Relaxed crystal structures

KCr2O4 (P21/m), relaxed in r2SCAN+rVV10:
{"group": "P2_1/m", "cell": {"a": 5.037, "b": 5.807, "c": 6.434, "beta": 104.2}, "sites": [["Cr", "2a", 0, 0, 0], ["Cr", "2e", 0.5037, 0.25, 0.0075], ["K", "2e", 0.2994, 0.25, 0.4964], ["O", "4f", 0.3847, -0.0021, 0.161], ["O", "2e", 0.8835, 0.25, 0.1591], ["O", "2e", 0.1211, 0.25, 0.8469]]}

KNi2CrO6 (P-31m), relaxed in r2SCAN+rVV10:
{"group": "P-31m", "cell": {"a": 4.866, "c": 6.408}, "sites": [["Cr", "1a", 0, 0, 0], ["K", "1b", 0, 0, 0.5], ["Ni", "2c", "1/3", "2/3", 0], ["O", "6k", 0.343, 0, 0.153]]}
